Relaxed crystal structures

Ti2Ir2SnS (I-42d), relaxed in r2SCAN:
{"group": "I-42d", "cell": {"a": 5.961, "c": 12.048}, "sites": [["Sn", "4a", 0, 0, 0], ["S", "4b", 0, 0, 0.5], ["Ti", "8c", 0, 0, 0.2464], ["Ir", "8d", 0.2696, 0.25, 0.125]]}

TaIrSn (P42/mmc), relaxed in r2SCAN:
{"group": "P4_2/mmc", "cell": {"a": 4.379, "c": 12.509}, "sites": [["Ta", "2a", 0, 0, 0], ["Ta", "2f", 0.5, 0.5, 0.25], ["Sn", "2b", 0.5, 0.5, 0], ["Sn", "2e", 0, 0, 0.25], ["Ir", "4i", 0, 0.5, 0.1302]]}

TaIrSn (P42/mmc), relaxed in r2SCAN:
{"group": "P4_2/mmc", "cell": {"a": 4.367, "c": 18.789}, "sites": [["Ta", "4g", 0, 0, 0.0848], ["Ta", "2f", 0.5, 0.5, 0.25], ["Sn", "4h", 0.5, 0.5, 0.0842], ["Sn", "2e", 0, 0, 0.25], ["Ir", "2c", 0, 0.5, 0], ["Ir", "4i", 0, 0.5, 0.3333]]}

TaIrSn (P42/mmc), relaxed in r2SCAN:
{"group": "P4_2/mmc", "cell": {"a": 4.373, "c": 37.373}, "sites": [["Ta", "4i", 0, 0.5, 0.0426], ["Ta", "4i", 0, 0.5, 0.2085], ["Ta", "4i", 0, 0.5, 0.3745], ["Sn", "4i", 0, 0.5, 0.1255], ["Sn", "4i", 0, 0.5, 0.2915], ["Sn", "4i", 0, 0.5, 0.4577], ["Ir", "2a", 0, 0, 0], ["Ir", "4h", 0.5, 0.5, 0.0837], ["Ir", "4g", 0, 0, 0.167], ["Ir", "2f", 0.5, 0.5, 0.25]]}

TaIrSn (P-4m2), relaxed in r2SCAN:
{"group": "P-4m2", "cell": {"a": 4.366, "c": 12.57}, "sites": [["Ta", "1a", 0, 0, 0], ["Ta", "2e", 0, 0, 0.2533], ["Ta", "1c", 0.5, 0.5, 0.5], ["Sn", "1b", 0.5, 0.5, 0], ["Sn", "2f", 0.5, 0.5, 0.2517], ["Sn", "1d", 0, 0, 0.5], ["Ir", "2g", 0, 0.5, 0.1256], ["Ir", "2g", 0, 0.5, 0.6247]]}

Ir2Si3S3 (R-3), relaxed in r2SCAN:
{"group": "R-3", "cell": {"a": 11.504, "c": 14.27}, "sites": [["Si", "18f", 0.0194, 0.1823, 0.3394], ["Si", "18f", 0.0557, 0.5967, 0.6009], ["Ir", "6c", 0, 0, 0.2544], ["Ir", "18f", -0.0012, 0.5046, 0.252], ["S", "18f", 0.0308, 0.1928, 0.8341], ["S", "18f", 0.0482, 0.5918, 0.0929]]}

IrSiS (P21/c), relaxed in r2SCANh:
{"group": "P2_1/c", "cell": {"a": 5.844, "b": 5.882, "c": 5.936, "beta": 111.74}, "sites": [["Ir", "4e", 0.2714, 0.0047, 0.292], ["Si", "4e", 0.3393, 0.3695, 0.1839], ["S", "4e", 0.1612, 0.6123, 0.3648]]}

SnIr8Si13S11 (P1), relaxed in r2SCAN:
{"group": "P1", "cell": {"a": 8.199, "b": 8.209, "c": 8.251, "alpha": 89.61, "beta": 89.65, "gamma": 89.22}, "sites": [["Sn", "1a", 0.4161, 0.5144, 0.4703], ["Ir", "1a", 0.256, 0.2542, 0.2556], ["Ir", "1a", 0.7438, 0.7467, 0.7473], ["Ir", "1a", 0.2525, 0.759, 0.748], ["Ir", "1a", 0.7464, 0.2508, 0.7578], ["Ir", "1a", 0.7568, 0.7488, 0.2486], ["Ir", "1a", 0.7499, 0.2406, 0.2515], ["Ir", "1a", 0.2586, 0.7468, 0.2446], ["Ir", "1a", 0.2376, 0.2459, 0.7491], ["Si", "1a", 0.3553, 0.5026, 0.1375], ["Si", "1a", 0.1344, 0.3506, 0.5067], ["Si", "1a", 0.5048, 0.1521, 0.3564], ["Si", "1a", 0.6436, 0.4986, 0.8425], ["Si", "1a", 0.8419, 0.6437, 0.498], ["Si", "1a", 0.4981, 0.8484, 0.6469], ["Si", "1a", 0.6586, 0.1425, 0.0033], ["Si", "1a", 0.0069, 0.6562, 0.1484], ["Si", "1a", 0.1398, -0.0005, 0.657], ["Si", "1a", 0.3476, 0.8624, 0.9966], ["Si", "1a", 0.9944, 0.3422, 0.859], ["Si", "1a", 0.8594, 0.9943, 0.3404], ["Si", "1a", 0.1314, 0.6544, 0.5043], ["S", "1a", 0.864, 0.9944, 0.64], ["S", "1a", 0.6457, 0.868, 0.9964], ["S", "1a", 0.9997, 0.6418, 0.8666], ["S", "1a", 0.138, 0.0016, 0.3553], ["S", "1a", 0.3625, 0.1388, 0.0047], ["S", "1a", 0.004, 0.3578, 0.136], ["S", "1a", 0.4999, 0.1394, 0.636], ["S", "1a", 0.637, 0.5011, 0.1363], ["S", "1a", 0.8496, 0.3613, 0.4981], ["S", "1a", 0.5021, 0.8631, 0.362], ["S", "1a", 0.361, 0.498, 0.8558]]}
